Relaxed surfaces of NiPt3Si4 (P21/m)

Miller indices refer to the conventional cell with roughly a = 5.5 Å, b = 3.6 Å, c = 11.9 Å, beta = 90.2°. A slab's termination, or an adsorbate's site, needn't be the most stable one. Unless it was free, the lattice is the bulk crystal's, which may come from another functional.

A (012) slab (6 Ni, 18 Pt and 24 Si atoms), relaxed in RPBE:
48
Lattice="5.5509 0 0 -0.0194 13.9409 0 0 0 22.5086" pbc="T T F"
Si 1.001 1.668 7.144
Si 1.757 5.231 7.29
Si 1.742 12.06 7.258
Si 0.888 8.641 7.391
Pt 2.764 3.113 8.146
Pt -0.013 13.467 8.144
Pt 2.743 10.053 8.19
Pt 2.737 0.225 8.284
Pt 0.042 3.804 8.33
Ni 0.013 6.584 8.258
Pt 2.707 7.223 8.357
Ni 0.044 10.663 8.513
Si 4.571 1.667 9.002
Si 3.815 5.206 9.083
Si 4.588 8.614 9.099
Si 3.79 12.07 9.08
Si 1.041 13.937 10.244
Si 1.688 3.563 10.263
Si 0.941 6.99 10.305
Si 1.663 10.4 10.292
Pt 2.752 1.492 11.184
Ni 0.026 4.968 11.19
Pt 2.728 8.431 11.208
Pt 0.001 11.877 11.21
Pt 5.531 2.064 11.299
Pt 2.804 5.51 11.301
Ni 5.505 8.973 11.319
Pt 2.78 12.449 11.325
Si 3.868 3.541 12.216
Si 4.591 6.951 12.204
Si 3.844 10.378 12.245
Si 4.49 0.004 12.265
Si 1.741 1.871 13.429
Si 0.943 5.327 13.41
Si 1.717 8.735 13.425
Si 0.961 12.274 13.507
Ni 5.488 3.277 13.996
Pt 2.824 6.718 14.152
Pt 5.489 10.136 14.179
Pt 2.795 13.716 14.224
Pt 2.788 3.888 14.319
Ni 5.518 7.357 14.251
Pt 5.544 0.474 14.365
Pt 2.768 10.828 14.363
Si 4.643 5.3 15.118
Si 3.775 8.71 15.219
Si 3.79 1.881 15.25
Si 4.531 12.273 15.365

A (012) slab with O added as an adsorbate (12 Ni, 1 O, 36 Pt and 48 Si atoms), relaxed in RPBE with the first 48 atoms held:
97
Lattice="11.1017 0 0 -0.0194 13.9409 0 0 0 22.5086" pbc="T T F"
Si 1.001 1.668 5.894
Si 6.552 1.668 5.894
Si 1.757 5.231 6.04
Si 7.308 5.231 6.04
Si 1.742 12.06 6.008
Si 7.293 12.06 6.008
Si 0.888 8.641 6.141
Si 6.439 8.641 6.141
Pt 2.764 3.113 6.896
Pt 8.314 3.113 6.896
Pt 2.743 10.053 6.94
Pt 8.294 10.053 6.94
Pt -0.013 13.467 6.894
Pt 5.538 13.467 6.894
Pt 2.737 0.225 7.034
Pt 8.288 0.225 7.034
Ni 0.013 6.584 7.008
Ni 5.564 6.584 7.008
Pt 0.042 3.804 7.08
Pt 5.593 3.804 7.08
Pt 2.707 7.223 7.107
Pt 8.258 7.223 7.107
Ni 0.044 10.663 7.263
Ni 5.595 10.663 7.263
Si 4.571 1.667 7.752
Si 10.122 1.667 7.752
Si 3.815 5.206 7.833
Si 9.365 5.206 7.833
Si 4.588 8.614 7.849
Si 10.139 8.614 7.849
Si 3.79 12.07 7.83
Si 9.341 12.07 7.83
Si 1.688 3.563 9.013
Si 7.239 3.563 9.013
Si 1.663 10.4 9.042
Si 7.214 10.4 9.042
Si 1.041 13.937 8.994
Si 6.592 13.937 8.994
Si 0.941 6.99 9.055
Si 6.492 6.99 9.055
Pt 2.752 1.492 9.934
Pt 8.303 1.492 9.934
Ni 0.026 4.968 9.94
Ni 5.577 4.968 9.94
Pt 2.728 8.431 9.958
Pt 8.279 8.431 9.958
Pt 0.001 11.877 9.96
Pt 5.552 11.877 9.96
Pt 11.085 2.019 10.028
Pt 5.531 2.051 10.044
Pt 2.821 5.517 10.048
Pt 8.348 5.532 10.046
Pt 8.343 12.454 10.048
Ni 5.503 8.973 10.067
Ni 11.052 8.987 10.052
Pt 2.777 12.45 10.078
Si 9.36 3.516 10.839
Si 3.882 3.538 10.948
Si 4.49 0.003 11.012
Si 4.596 6.961 10.969
Si 10.145 6.98 10.986
Si 3.842 10.376 11
Si 9.386 10.386 10.999
Si 10.034 0.004 11.103
Si 0.981 5.441 12.132
Si 1.75 1.869 12.166
Si 6.51 5.37 12.178
Si 7.292 8.69 12.206
Si 1.705 8.762 12.187
Si 6.482 12.237 12.249
Si 7.374 1.826 12.276
Si 0.933 12.361 12.283
Ni 0.018 3.394 12.352
Ni 5.528 3.285 12.709
Pt 2.838 6.758 12.942
Pt 5.493 10.117 12.938
Pt 8.296 13.623 12.874
Pt 2.798 3.921 13.023
Pt 8.343 3.872 12.951
Pt 8.444 6.708 13.005
Ni 5.517 7.365 13.022
Pt 11.047 10.197 12.953
Pt 2.778 13.749 12.981
Pt 5.535 0.484 13.108
Ni -0.011 7.357 13.087
Pt 8.313 10.77 13.139
Pt 2.763 10.86 13.108
Pt 11.021 0.6 13.262
Si 10.247 5.156 13.84
Si 4.658 5.301 13.859
Si 3.808 1.926 13.959
Si 3.763 8.748 13.993
Si 9.361 8.715 13.989
Si 10.013 12.375 14.04
Si 4.535 12.288 14.089
Si 10.073 2.649 14.266
O 10.471 4.072 15.182

A (012) slab with O added as an adsorbate (12 Ni, 1 O, 36 Pt and 48 Si atoms), relaxed in RPBE with the first 48 atoms held:
97
Lattice="11.1017 0 0 -0.0194 13.9409 0 0 0 22.5086" pbc="T T F"
Si 1.001 1.668 5.894
Si 6.552 1.668 5.894
Si 1.757 5.231 6.04
Si 7.308 5.231 6.04
Si 1.742 12.06 6.008
Si 7.293 12.06 6.008
Si 0.888 8.641 6.141
Si 6.439 8.641 6.141
Pt 2.764 3.113 6.896
Pt 8.314 3.113 6.896
Pt 2.743 10.053 6.94
Pt 8.294 10.053 6.94
Pt -0.013 13.467 6.894
Pt 5.538 13.467 6.894
Pt 2.737 0.225 7.034
Pt 8.288 0.225 7.034
Ni 0.013 6.584 7.008
Ni 5.564 6.584 7.008
Pt 0.042 3.804 7.08
Pt 5.593 3.804 7.08
Pt 2.707 7.223 7.107
Pt 8.258 7.223 7.107
Ni 0.044 10.663 7.263
Ni 5.595 10.663 7.263
Si 4.571 1.667 7.752
Si 10.122 1.667 7.752
Si 3.815 5.206 7.833
Si 9.365 5.206 7.833
Si 4.588 8.614 7.849
Si 10.139 8.614 7.849
Si 3.79 12.07 7.83
Si 9.341 12.07 7.83
Si 1.688 3.563 9.013
Si 7.239 3.563 9.013
Si 1.663 10.4 9.042
Si 7.214 10.4 9.042
Si 1.041 13.937 8.994
Si 6.592 13.937 8.994
Si 0.941 6.99 9.055
Si 6.492 6.99 9.055
Pt 2.752 1.492 9.934
Pt 8.303 1.492 9.934
Ni 0.026 4.968 9.94
Ni 5.577 4.968 9.94
Pt 2.728 8.431 9.958
Pt 8.279 8.431 9.958
Pt 0.001 11.877 9.96
Pt 5.552 11.877 9.96
Pt 5.531 2.063 10.046
Pt 11.077 2.071 10.029
Pt 8.357 5.51 10.05
Pt 2.804 5.509 10.052
Ni 5.503 8.974 10.068
Ni 11.058 8.971 10.055
Pt 2.782 12.449 10.067
Pt 8.329 12.449 10.082
Si 4.494 0.001 11.011
Si 10.048 0.009 10.993
Si 3.872 3.541 10.969
Si 9.422 3.543 10.968
Si 10.144 6.949 10.954
Si 4.589 6.952 10.955
Si 3.841 10.38 10.994
Si 9.403 10.373 10.993
Si 1.752 1.873 12.178
Si 7.294 1.87 12.178
Si 0.952 5.327 12.16
Si 6.491 5.322 12.163
Si 1.724 8.736 12.187
Si 7.264 8.723 12.17
Si 0.96 12.265 12.265
Si 6.524 12.279 12.263
Ni 5.489 3.27 12.748
Ni 11.047 3.28 12.737
Pt 2.831 6.717 12.904
Pt 8.373 6.707 12.908
Pt 5.497 10.143 12.918
Pt 11.038 10.135 12.93
Ni 11.079 7.346 12.997
Ni 5.518 7.356 12.999
Pt 2.806 13.709 12.959
Pt 8.363 13.725 13
Pt 0.003 0.463 13.079
Pt 5.555 0.464 13.113
Pt 2.793 3.888 13.074
Pt 8.339 3.894 13.073
Pt 2.776 10.83 13.113
Pt 8.316 10.812 13.115
Si 9.351 1.879 13.929
Si 4.644 5.298 13.875
Si 10.197 5.299 13.869
Si 9.325 8.703 13.916
Si 3.793 1.872 13.984
Si 3.785 8.714 13.965
Si 4.532 12.272 14.124
Si 10.036 12.254 14.175
O 10.453 12.294 15.675

A (012) slab (12 Ni, 36 Pt and 48 Si atoms), relaxed in RPBE with the first 48 atoms held:
96
Lattice="11.1017 0 0 -0.0194 13.9409 0 0 0 22.5086" pbc="T T F"
Si 1.001 1.668 5.894
Si 6.552 1.668 5.894
Si 1.757 5.231 6.04
Si 7.308 5.231 6.04
Si 1.742 12.06 6.008
Si 7.293 12.06 6.008
Si 0.888 8.641 6.141
Si 6.439 8.641 6.141
Pt 2.764 3.113 6.896
Pt 8.314 3.113 6.896
Pt 2.743 10.053 6.94
Pt 8.294 10.053 6.94
Pt -0.013 13.467 6.894
Pt 5.538 13.467 6.894
Pt 2.737 0.225 7.034
Pt 8.288 0.225 7.034
Ni 0.013 6.584 7.008
Ni 5.564 6.584 7.008
Pt 0.042 3.804 7.08
Pt 5.593 3.804 7.08
Pt 2.707 7.223 7.107
Pt 8.258 7.223 7.107
Ni 0.044 10.663 7.263
Ni 5.595 10.663 7.263
Si 4.571 1.667 7.752
Si 10.122 1.667 7.752
Si 3.815 5.206 7.833
Si 9.365 5.206 7.833
Si 4.588 8.614 7.849
Si 10.139 8.614 7.849
Si 3.79 12.07 7.83
Si 9.341 12.07 7.83
Si 1.688 3.563 9.013
Si 7.239 3.563 9.013
Si 1.663 10.4 9.042
Si 7.214 10.4 9.042
Si 1.041 13.937 8.994
Si 6.592 13.937 8.994
Si 0.941 6.99 9.055
Si 6.492 6.99 9.055
Pt 2.752 1.492 9.934
Pt 8.303 1.492 9.934
Ni 0.026 4.968 9.94
Ni 5.577 4.968 9.94
Pt 2.728 8.431 9.958
Pt 8.279 8.431 9.958
Pt 0.001 11.877 9.96
Pt 5.552 11.877 9.96
Pt 5.529 2.063 10.046
Pt 11.081 2.064 10.046
Pt 2.805 5.51 10.05
Pt 8.355 5.509 10.052
Ni 5.506 8.97 10.069
Ni 11.057 8.97 10.071
Pt 2.78 12.448 10.071
Pt 8.331 12.448 10.072
Si 4.489 0.002 11.013
Si 10.039 0.005 11.018
Si 3.868 3.541 10.966
Si 9.422 3.542 10.969
Si 4.589 6.952 10.957
Si 10.139 6.951 10.957
Si 3.844 10.377 10.996
Si 9.395 10.378 10.997
Si 1.741 1.876 12.179
Si 7.297 1.873 12.178
Si 0.944 5.328 12.165
Si 6.497 5.329 12.163
Si 1.72 8.739 12.177
Si 7.275 8.74 12.179
Si 0.959 12.278 12.259
Si 6.511 12.277 12.257
Ni 5.492 3.277 12.744
Ni 11.039 3.276 12.75
Pt 2.827 6.722 12.901
Pt 8.379 6.72 12.901
Pt 5.491 10.138 12.927
Pt 11.041 10.138 12.926
Ni 5.521 7.363 12.997
Ni 11.069 7.362 12.996
Pt 2.796 13.719 12.972
Pt 8.346 13.72 12.973
Pt 5.545 0.479 13.111
Pt 11.097 0.479 13.116
Pt 2.791 3.895 13.067
Pt 8.34 3.89 13.07
Pt 2.769 10.832 13.111
Pt 8.321 10.835 13.112
Si 4.644 5.305 13.872
Si 10.196 5.304 13.873
Si 3.792 1.887 13.992
Si 9.34 1.882 14.007
Si 3.778 8.713 13.975
Si 9.328 8.713 13.978
Si 4.532 12.276 14.111
Si 10.083 12.277 14.112

A (012) slab with CO added as an adsorbate (1 C, 12 Ni, 1 O, 36 Pt and 48 Si atoms), relaxed in RPBE with the first 48 atoms held:
98
Lattice="11.1017 0 0 -0.0194 13.9409 0 0 0 22.5086" pbc="T T F"
Si 1.001 1.668 5.894
Si 6.552 1.668 5.894
Si 1.757 5.231 6.04
Si 7.308 5.231 6.04
Si 1.742 12.06 6.008
Si 7.293 12.06 6.008
Si 0.888 8.641 6.141
Si 6.439 8.641 6.141
Pt 2.764 3.113 6.896
Pt 8.314 3.113 6.896
Pt 2.743 10.053 6.94
Pt 8.294 10.053 6.94
Pt -0.013 13.467 6.894
Pt 5.538 13.467 6.894
Pt 2.737 0.225 7.034
Pt 8.288 0.225 7.034
Ni 0.013 6.584 7.008
Ni 5.564 6.584 7.008
Pt 0.042 3.804 7.08
Pt 5.593 3.804 7.08
Pt 2.707 7.223 7.107
Pt 8.258 7.223 7.107
Ni 0.044 10.663 7.263
Ni 5.595 10.663 7.263
Si 4.571 1.667 7.752
Si 10.122 1.667 7.752
Si 3.815 5.206 7.833
Si 9.365 5.206 7.833
Si 4.588 8.614 7.849
Si 10.139 8.614 7.849
Si 3.79 12.07 7.83
Si 9.341 12.07 7.83
Si 1.688 3.563 9.013
Si 7.239 3.563 9.013
Si 1.663 10.4 9.042
Si 7.214 10.4 9.042
Si 1.041 13.937 8.994
Si 6.592 13.937 8.994
Si 0.941 6.99 9.055
Si 6.492 6.99 9.055
Pt 2.752 1.492 9.934
Pt 8.303 1.492 9.934
Ni 0.026 4.968 9.94
Ni 5.577 4.968 9.94
Pt 2.728 8.431 9.958
Pt 8.279 8.431 9.958
Pt 0.001 11.877 9.96
Pt 5.552 11.877 9.96
Pt 5.528 2.066 10.04
Pt 11.081 2.059 10.049
Pt 2.799 5.509 10.072
Pt 8.355 5.508 10.051
Ni 5.513 8.972 10.081
Ni 11.049 8.973 10.063
Pt 8.326 12.447 10.072
Pt 2.781 12.456 10.068
Si 4.609 6.939 10.937
Si 4.493 0.011 11.015
Si 10.034 0.003 11.016
Si 3.872 3.537 10.978
Si 9.419 3.538 10.969
Si 10.134 6.951 10.956
Si 3.836 10.391 10.978
Si 9.392 10.38 10.998
Si 1.738 1.859 12.179
Si 7.284 1.863 12.185
Si 0.917 5.311 12.162
Si 6.485 5.307 12.17
Si 1.668 8.721 12.155
Si 7.26 8.735 12.165
Si 0.942 12.265 12.254
Si 6.503 12.278 12.258
Ni 11.034 3.263 12.75
Ni 5.479 3.26 12.759
Pt 2.792 6.704 12.891
Pt 8.364 6.714 12.89
Pt 11.024 10.131 12.944
Ni 5.53 7.339 12.994
Ni 11.046 7.351 13.005
Pt 5.495 10.153 12.964
Pt 2.782 13.701 12.964
Pt 8.338 13.708 12.977
Pt 5.532 0.468 13.125
Pt 11.087 0.464 13.118
Pt 2.773 3.875 13.073
Pt 8.336 3.883 13.071
Pt 2.758 10.815 13.11
Pt 8.309 10.819 13.114
Si 3.792 8.678 13.845
Si 4.618 5.308 13.86
Si 10.176 5.299 13.886
Si 3.774 1.87 14.024
Si 9.337 1.878 13.999
Si 9.303 8.697 13.989
Si 4.524 12.265 14.109
Si 10.072 12.266 14.122
C 3.502 8.652 15.674
O 3.348 8.617 16.821

A (012) slab with CO added as an adsorbate (1 C, 12 Ni, 1 O, 36 Pt and 48 Si atoms), relaxed in RPBE with the first 48 atoms held:
98
Lattice="11.1017 0 0 -0.0194 13.9409 0 0 0 22.5086" pbc="T T F"
Si 1.001 1.668 5.894
Si 6.552 1.668 5.894
Si 1.757 5.231 6.04
Si 7.308 5.231 6.04
Si 1.742 12.06 6.008
Si 7.293 12.06 6.008
Si 0.888 8.641 6.141
Si 6.439 8.641 6.141
Pt 2.764 3.113 6.896
Pt 8.314 3.113 6.896
Pt 2.743 10.053 6.94
Pt 8.294 10.053 6.94
Pt -0.013 13.467 6.894
Pt 5.538 13.467 6.894
Pt 2.737 0.225 7.034
Pt 8.288 0.225 7.034
Ni 0.013 6.584 7.008
Ni 5.564 6.584 7.008
Pt 0.042 3.804 7.08
Pt 5.593 3.804 7.08
Pt 2.707 7.223 7.107
Pt 8.258 7.223 7.107
Ni 0.044 10.663 7.263
Ni 5.595 10.663 7.263
Si 4.571 1.667 7.752
Si 10.122 1.667 7.752
Si 3.815 5.206 7.833
Si 9.365 5.206 7.833
Si 4.588 8.614 7.849
Si 10.139 8.614 7.849
Si 3.79 12.07 7.83
Si 9.341 12.07 7.83
Si 1.688 3.563 9.013
Si 7.239 3.563 9.013
Si 1.663 10.4 9.042
Si 7.214 10.4 9.042
Si 1.041 13.937 8.994
Si 6.592 13.937 8.994
Si 0.941 6.99 9.055
Si 6.492 6.99 9.055
Pt 2.752 1.492 9.934
Pt 8.303 1.492 9.934
Ni 0.026 4.968 9.94
Ni 5.577 4.968 9.94
Pt 2.728 8.431 9.958
Pt 8.279 8.431 9.958
Pt 0.001 11.877 9.96
Pt 5.552 11.877 9.96
Pt 5.531 2.061 10.046
Pt 11.081 2.062 10.045
Pt 2.804 5.504 10.041
Pt 8.364 5.511 10.061
Ni 5.502 8.967 10.077
Ni 11.051 8.967 10.069
Pt 2.777 12.451 10.069
Pt 8.331 12.454 10.057
Si 4.595 6.946 10.949
Si 4.484 0.005 11.016
Si 10.037 0.006 11.018
Si 3.867 3.537 10.966
Si 9.415 3.535 10.958
Si 10.161 6.952 11.049
Si 3.836 10.383 10.992
Si 9.376 10.382 10.977
Si 0.943 5.31 12.15
Si 7.27 1.848 12.169
Si 1.738 1.87 12.185
Si 6.478 5.33 12.152
Si 1.697 8.746 12.166
Si 7.254 8.729 12.152
Si 0.95 12.285 12.262
Si 6.486 12.281 12.259
Ni 5.476 3.273 12.747
Ni 11.024 3.271 12.738
Pt 2.839 6.718 12.833
Pt 8.383 6.715 12.907
Pt 5.477 10.133 12.909
Pt 11.004 10.145 12.875
Pt 8.28 3.863 13.037
Ni 5.524 7.355 12.998
Pt 2.783 13.714 12.981
Pt 8.333 13.709 12.965
Pt 5.525 0.47 13.123
Pt 11.079 0.485 13.119
Pt 2.791 3.891 13.069
Pt 2.75 10.832 13.105
Pt 8.291 10.839 13.09
Ni -0.008 7.354 13.286
Si 10.134 5.194 13.852
Si 4.638 5.304 13.88
Si 3.779 1.885 14.01
Si 9.308 1.869 14.024
Si 3.776 8.708 13.951
Si 9.201 8.749 14.013
Si 4.513 12.262 14.119
Si 10.065 12.27 14.103
C 0.476 7.396 15.054
O 0.768 7.417 16.171

A (012) slab with N added as an adsorbate (1 N, 6 Ni, 18 Pt and 24 Si atoms), relaxed in RPBE with the first 28 atoms held:
49
Lattice="5.5509 0 0 -0.0194 13.9409 0 0 0 22.5086" pbc="T T F"
Si 1.002 1.669 5.894
Si 1.758 5.231 6.039
Si 1.743 12.061 6.008
Si 0.888 8.642 6.142
Pt 2.764 3.114 6.897
Pt 2.744 10.054 6.94
Pt -0.012 13.468 6.893
Pt 2.737 0.226 7.035
Ni 0.014 6.584 7.008
Pt 0.043 3.805 7.08
Pt 2.708 7.224 7.106
Ni 0.045 10.664 7.262
Si 4.572 1.668 7.751
Si 3.815 5.206 7.834
Si 4.589 8.614 7.848
Si 3.791 12.071 7.83
Si 1.688 3.564 9.014
Si 1.663 10.4 9.042
Si 1.041 13.937 8.994
Si 0.941 6.989 9.054
Pt 2.752 1.492 9.934
Ni 0.026 4.968 9.94
Pt 5.531 2.064 10.049
Pt 2.727 8.431 9.957
Pt 0.001 11.877 9.959
Pt 2.804 5.51 10.051
Ni 5.505 8.973 10.068
Pt 2.78 12.449 10.075
Si 3.82 3.512 10.858
Si 4.601 6.972 10.99
Si 3.832 10.386 11.004
Si 4.463 0.023 11.106
Si 0.982 5.467 12.16
Si 1.704 8.721 12.206
Si 1.795 1.839 12.255
Si 0.882 12.324 12.27
Ni 0.051 3.411 12.375
Pt 2.788 3.892 12.908
Pt 2.694 13.661 12.906
Pt 2.9 6.742 12.992
Pt 5.487 10.177 12.957
Ni 5.526 7.351 13.111
Pt 2.742 10.801 13.141
Pt 5.433 0.597 13.28
Si 4.661 5.143 13.906
Si 3.781 8.744 13.967
Si 4.437 12.391 14.031
Si 4.569 2.648 14.269
N 4.736 4.039 15.261

A (012) slab (6 Ni, 18 Pt and 24 Si atoms), relaxed in RPBE with the first 28 atoms held:
48
Lattice="5.5509 0 0 -0.0194 13.9409 0 0 0 22.5086" pbc="T T F"
Si 1.002 1.669 5.894
Si 1.758 5.231 6.039
Si 1.743 12.061 6.008
Si 0.888 8.642 6.142
Pt 2.764 3.114 6.897
Pt 2.744 10.054 6.94
Pt -0.012 13.468 6.893
Pt 2.737 0.226 7.035
Ni 0.014 6.584 7.008
Pt 0.043 3.805 7.08
Pt 2.708 7.224 7.106
Ni 0.045 10.664 7.262
Si 4.572 1.668 7.751
Si 3.815 5.206 7.834
Si 4.589 8.614 7.848
Si 3.791 12.071 7.83
Si 1.688 3.564 9.014
Si 1.663 10.4 9.042
Si 1.041 13.937 8.994
Si 0.941 6.989 9.054
Pt 2.752 1.492 9.934
Ni 0.026 4.968 9.94
Pt 5.531 2.064 10.049
Pt 2.727 8.431 9.957
Pt 0.001 11.877 9.959
Pt 2.804 5.51 10.051
Ni 5.505 8.973 10.068
Pt 2.78 12.449 10.075
Si 4.489 0.004 11.014
Si 3.871 3.541 10.967
Si 4.591 6.952 10.953
Si 3.844 10.378 10.994
Si 1.742 1.876 12.178
Si 0.946 5.329 12.16
Si 1.72 8.739 12.175
Si 0.962 12.278 12.256
Ni 5.489 3.276 12.749
Pt 2.827 6.722 12.898
Pt 5.491 10.14 12.927
Ni 5.52 7.364 12.995
Pt 2.795 13.719 12.977
Pt 5.546 0.478 13.113
Pt 2.79 3.894 13.067
Pt 2.769 10.831 13.112
Si 4.643 5.306 13.869
Si 3.793 1.887 13.994
Si 3.778 8.711 13.971
Si 4.533 12.276 14.109

A (012) slab with O2H added as an adsorbate (1 H, 12 Ni, 2 O, 36 Pt and 48 Si atoms), relaxed in RPBE with the first 48 atoms held:
99
Lattice="11.1017 0 0 -0.0194 13.9409 0 0 0 22.5086" pbc="T T F"
Si 1.001 1.668 5.894
Si 6.552 1.668 5.894
Si 1.757 5.231 6.04
Si 7.308 5.231 6.04
Si 1.742 12.06 6.008
Si 7.293 12.06 6.008
Si 0.888 8.641 6.141
Si 6.439 8.641 6.141
Pt 2.764 3.113 6.896
Pt 8.314 3.113 6.896
Pt 2.743 10.053 6.94
Pt 8.294 10.053 6.94
Pt -0.013 13.467 6.894
Pt 5.538 13.467 6.894
Pt 2.737 0.225 7.034
Pt 8.288 0.225 7.034
Ni 0.013 6.584 7.008
Ni 5.564 6.584 7.008
Pt 0.042 3.804 7.08
Pt 5.593 3.804 7.08
Pt 2.707 7.223 7.107
Pt 8.258 7.223 7.107
Ni 0.044 10.663 7.263
Ni 5.595 10.663 7.263
Si 4.571 1.667 7.752
Si 10.122 1.667 7.752
Si 3.815 5.206 7.833
Si 9.365 5.206 7.833
Si 4.588 8.614 7.849
Si 10.139 8.614 7.849
Si 3.79 12.07 7.83
Si 9.341 12.07 7.83
Si 1.688 3.563 9.013
Si 7.239 3.563 9.013
Si 1.663 10.4 9.042
Si 7.214 10.4 9.042
Si 1.041 13.937 8.994
Si 6.592 13.937 8.994
Si 0.941 6.99 9.055
Si 6.492 6.99 9.055
Pt 2.752 1.492 9.934
Pt 8.303 1.492 9.934
Ni 0.026 4.968 9.94
Ni 5.577 4.968 9.94
Pt 2.728 8.431 9.958
Pt 8.279 8.431 9.958
Pt 0.001 11.877 9.96
Pt 5.552 11.877 9.96
Pt 5.53 2.064 10.044
Pt 11.081 2.062 10.048
Pt 2.798 5.51 10.061
Pt 8.357 5.51 10.051
Ni 5.514 8.971 10.073
Ni 11.052 8.971 10.069
Pt 8.329 12.449 10.071
Pt 2.779 12.453 10.072
Si 4.598 6.942 10.935
Si 4.491 0.009 11.016
Si 10.036 0.005 11.019
Si 3.87 3.537 10.968
Si 9.419 3.54 10.966
Si 10.138 6.954 10.96
Si 3.846 10.384 10.969
Si 9.391 10.379 10.996
Si 1.734 1.876 12.177
Si 7.29 1.869 12.182
Si 0.94 5.332 12.168
Si 6.497 5.32 12.15
Si 1.694 8.733 12.171
Si 7.256 8.741 12.18
Si 0.941 12.283 12.254
Si 6.505 12.281 12.256
Ni 11.036 3.28 12.746
Ni 5.487 3.274 12.755
Pt 2.83 6.733 12.91
Pt 8.37 6.721 12.894
Pt 11.029 10.139 12.933
Ni 5.523 7.346 12.98
Ni 11.063 7.361 13.006
Pt 5.472 10.146 12.976
Pt 2.783 13.722 12.964
Pt 8.34 13.714 12.977
Pt 5.536 0.484 13.124
Pt 11.087 0.479 13.122
Pt 2.786 3.894 13.065
Pt 8.338 3.89 13.068
Pt 2.762 10.83 13.073
Pt 8.305 10.824 13.11
Si 4.643 5.307 13.852
Si 10.185 5.307 13.874
Si 3.781 1.889 14.008
Si 9.336 1.886 14.003
Si 3.784 8.695 13.954
Si 9.316 8.708 13.982
Si 4.526 12.275 14.071
Si 10.072 12.271 14.117
O 3.488 8.507 15.618
O 3.963 9.68 16.416
H 3.124 9.896 16.869

A (012) slab with H added as an adsorbate (1 H, 12 Ni, 36 Pt and 48 Si atoms), relaxed in RPBE with the first 48 atoms held:
97
Lattice="11.1017 0 0 -0.0194 13.9409 0 0 0 22.5086" pbc="T T F"
Si 1.001 1.668 5.894
Si 6.552 1.668 5.894
Si 1.757 5.231 6.04
Si 7.308 5.231 6.04
Si 1.742 12.06 6.008
Si 7.293 12.06 6.008
Si 0.888 8.641 6.141
Si 6.439 8.641 6.141
Pt 2.764 3.113 6.896
Pt 8.314 3.113 6.896
Pt 2.743 10.053 6.94
Pt 8.294 10.053 6.94
Pt -0.013 13.467 6.894
Pt 5.538 13.467 6.894
Pt 2.737 0.225 7.034
Pt 8.288 0.225 7.034
Ni 0.013 6.584 7.008
Ni 5.564 6.584 7.008
Pt 0.042 3.804 7.08
Pt 5.593 3.804 7.08
Pt 2.707 7.223 7.107
Pt 8.258 7.223 7.107
Ni 0.044 10.663 7.263
Ni 5.595 10.663 7.263
Si 4.571 1.667 7.752
Si 10.122 1.667 7.752
Si 3.815 5.206 7.833
Si 9.365 5.206 7.833
Si 4.588 8.614 7.849
Si 10.139 8.614 7.849
Si 3.79 12.07 7.83
Si 9.341 12.07 7.83
Si 1.688 3.563 9.013
Si 7.239 3.563 9.013
Si 1.663 10.4 9.042
Si 7.214 10.4 9.042
Si 1.041 13.937 8.994
Si 6.592 13.937 8.994
Si 0.941 6.99 9.055
Si 6.492 6.99 9.055
Pt 2.752 1.492 9.934
Pt 8.303 1.492 9.934
Ni 0.026 4.968 9.94
Ni 5.577 4.968 9.94
Pt 2.728 8.431 9.958
Pt 8.279 8.431 9.958
Pt 0.001 11.877 9.96
Pt 5.552 11.877 9.96
Pt 5.53 2.064 10.046
Pt 11.081 2.061 10.047
Pt 2.8 5.507 10.058
Pt 8.354 5.51 10.052
Ni 5.516 8.971 10.064
Ni 11.05 8.97 10.067
Pt 8.328 12.448 10.071
Pt 2.779 12.452 10.075
Si 4.597 6.945 10.942
Si 4.491 0.008 11.015
Si 10.036 0.004 11.017
Si 3.872 3.539 10.972
Si 9.42 3.54 10.966
Si 10.138 6.952 10.957
Si 3.849 10.383 10.975
Si 9.392 10.378 10.992
Si 1.739 1.873 12.181
Si 7.289 1.869 12.182
Si 0.94 5.325 12.16
Si 6.487 5.323 12.161
Si 1.717 8.733 12.19
Si 7.247 8.738 12.173
Si 0.944 12.281 12.251
Si 6.503 12.276 12.257
Ni 11.037 3.278 12.744
Ni 5.487 3.273 12.756
Pt 2.826 6.716 12.889
Pt 8.369 6.72 12.888
Pt 11.035 10.135 12.928
Ni 5.515 7.349 12.996
Ni 11.066 7.36 13
Pt 5.475 10.146 12.976
Pt 2.787 13.718 12.965
Pt 8.34 13.712 12.974
Pt 5.538 0.477 13.123
Pt 11.089 0.477 13.119
Pt 2.788 3.89 13.072
Pt 8.337 3.891 13.066
Pt 2.764 10.834 13.077
Pt 8.309 10.821 13.106
Si 4.634 5.317 13.871
Si 10.186 5.307 13.87
Si 3.784 1.885 14.007
Si 9.337 1.886 14
Si 3.78 8.689 13.968
Si 9.319 8.706 13.967
Si 4.528 12.267 14.087
Si 10.074 12.269 14.112
H 3.491 8.733 15.438
